Relaxed structures: I4/mmm In(101) on P63/mmc C(0001)

7 cells of In(101) on 13 of C(0001), with [15-1] along [7-5-20]; the film is strained by +1.2% and +0.6% in the plane and −1.4% along its normal. The learned potential PET-MAD placed the film on the substrate, for up to three pairs of terminations. DFT then relaxed up to 6 Å on each side of the interface, with the rest of the substrate held and the rest of the film rigid, and the same atoms of each slab alone.

The interface (C104In35), relaxed in r2SCAN+rVV10:
139
Lattice="-2.456 8.5078 0 -6.14 -6.3809 0 0 0 38.4" pbc="T T F"
C -6.159 -4.967 6.993
C -4.931 -4.259 6.993
C -4.931 -2.84 6.993
C -6.159 -2.132 6.993
C -3.703 -2.132 6.993
C -6.159 -0.713 6.993
C -3.703 -0.713 6.993
C -1.247 -0.713 6.993
C -7.387 -0.005 6.993
C -4.931 -0.005 6.993
C -2.475 -0.005 6.993
C -0.019 -0.005 6.993
C -7.387 1.413 6.993
C -4.931 1.413 6.993
C -2.475 1.413 6.993
C -6.159 2.122 6.993
C -3.703 2.122 6.993
C -1.247 2.122 6.993
C -6.159 3.54 6.993
C -3.703 3.54 6.993
C -1.247 3.54 6.993
C -4.931 4.249 6.993
C -2.475 4.249 6.993
C -4.931 5.667 6.993
C -2.475 5.667 6.993
C -3.703 6.376 6.993
C -4.918 -4.256 10.497
C -6.146 -3.547 10.497
C -3.69 -3.547 10.497
C -6.146 -2.129 10.497
C -3.69 -2.129 10.497
C -7.374 -1.42 10.497
C -4.918 -1.42 10.497
C -2.462 -1.42 10.497
C -7.374 -0.002 10.497
C -4.918 -0.002 10.497
C -2.462 -0.002 10.497
C -0.006 -0.002 10.497
C -6.146 0.707 10.497
C -3.69 0.707 10.497
C -1.234 0.707 10.497
C -6.146 2.125 10.497
C -3.69 2.125 10.497
C -1.234 2.125 10.497
C -7.374 2.834 10.497
C -4.918 2.834 10.497
C -2.462 2.834 10.497
C -4.918 4.252 10.497
C -2.462 4.252 10.497
C -3.69 4.961 10.497
C -3.69 6.379 10.497
C -2.462 7.088 10.497
C -6.047 -5.074 13.825
C -4.818 -4.367 13.826
C -4.818 -2.946 13.825
C -6.046 -2.239 13.826
C -3.589 -2.24 13.826
C -6.045 -0.818 13.825
C -3.59 -0.819 13.826
C -1.134 -0.82 13.825
C -7.272 -0.112 13.826
C -4.817 -0.112 13.825
C -2.361 -0.113 13.825
C -7.274 1.308 13.825
C -4.817 1.308 13.826
C -2.362 1.307 13.826
C -8.502 2.013 13.826
C -6.045 2.013 13.825
C -3.589 2.014 13.825
C -1.134 2.015 13.826
C -6.045 3.434 13.826
C -3.588 3.435 13.826
C -1.133 3.435 13.826
C -4.817 4.14 13.825
C -2.361 4.141 13.825
C -4.817 5.561 13.825
C -2.36 5.562 13.825
C -3.589 6.267 13.825
C -4.888 -4.234 17.16
C -6.116 -3.528 17.162
C -3.659 -3.528 17.16
C -6.117 -2.108 17.161
C -3.66 -2.108 17.161
C -7.344 -1.4 17.16
C -4.888 -1.401 17.162
C -2.432 -1.401 17.159
C -7.344 0.02 17.16
C -4.887 0.019 17.161
C -2.431 0.019 17.16
C -6.115 0.726 17.16
C -3.659 0.725 17.161
C -1.203 0.726 17.162
C -8.571 2.147 17.163
C -6.115 2.147 17.16
C -3.66 2.145 17.158
C -1.205 2.146 17.161
C -7.343 2.854 17.163
C -4.887 2.853 17.162
C -2.432 2.853 17.161
C -4.887 4.273 17.158
C -2.432 4.273 17.157
C -3.659 4.98 17.158
C -3.659 6.4 17.158
C -2.431 7.108 17.16
In -6.219 -4.502 20.76
In -4.811 -1.469 20.768
In -1.477 -1.164 20.763
In -6.737 1.272 20.763
In -3.41 1.568 20.767
In -5.338 4.308 20.767
In -2.005 4.611 20.768
In -6.411 -2.885 23.434
In -3.076 -2.579 23.434
In -5.01 0.156 23.432
In -1.674 0.458 23.432
In -6.938 2.891 23.431
In -3.604 3.193 23.431
In -2.2 6.233 23.432
In -4.641 -3.97 26.068
In -6.57 -1.236 26.068
In -3.237 -0.932 26.068
In -5.167 1.803 26.068
In -1.834 2.107 26.068
In -3.764 4.841 26.068
In -2.36 7.88 26.068
In -6.194 -5.075 28.655
In -4.791 -2.037 28.655
In -6.72 0.698 28.655
In -3.387 1.002 28.655
In -5.317 3.736 28.655
In -1.984 4.04 28.655
In -3.913 6.775 28.655
In -6.358 -3.139 31.34
In -3.024 -2.835 31.34
In -4.954 -0.101 31.34
In -1.621 0.203 31.34
In -6.884 2.634 31.34
In -3.551 2.938 31.34
In -2.147 5.976 31.34

The strained slab of I4/mmm In(101) alone (In35), relaxed in r2SCAN+rVV10:
35
Lattice="-2.456 8.5078 0 -6.14 -6.3809 0 0 0 24" pbc="T T F"
In -6.207 -4.293 6.707
In -4.804 -1.254 6.707
In -1.471 -0.95 6.707
In -6.732 1.481 6.708
In -3.4 1.785 6.707
In -5.33 4.519 6.708
In -1.996 4.824 6.707
In -6.389 -2.596 9.368
In -3.056 -2.292 9.368
In -4.985 0.443 9.368
In -1.652 0.746 9.368
In -6.915 3.178 9.368
In -3.581 3.481 9.368
In -2.179 6.52 9.368
In -4.609 -3.525 11.989
In -6.539 -0.791 11.989
In -3.206 -0.487 11.989
In -8.469 1.944 11.989
In -5.136 2.248 11.989
In -1.802 2.552 11.989
In -3.732 5.286 11.989
In -6.163 -4.63 14.577
In -4.759 -1.592 14.577
In -1.426 -1.288 14.577
In -6.689 1.143 14.577
In -3.356 1.446 14.577
In -5.286 4.181 14.577
In -1.952 4.485 14.577
In -6.326 -2.694 17.261
In -2.993 -2.39 17.261
In -4.923 0.344 17.261
In -1.59 0.648 17.261
In -6.852 3.079 17.261
In -3.519 3.383 17.261
In -2.116 6.421 17.261
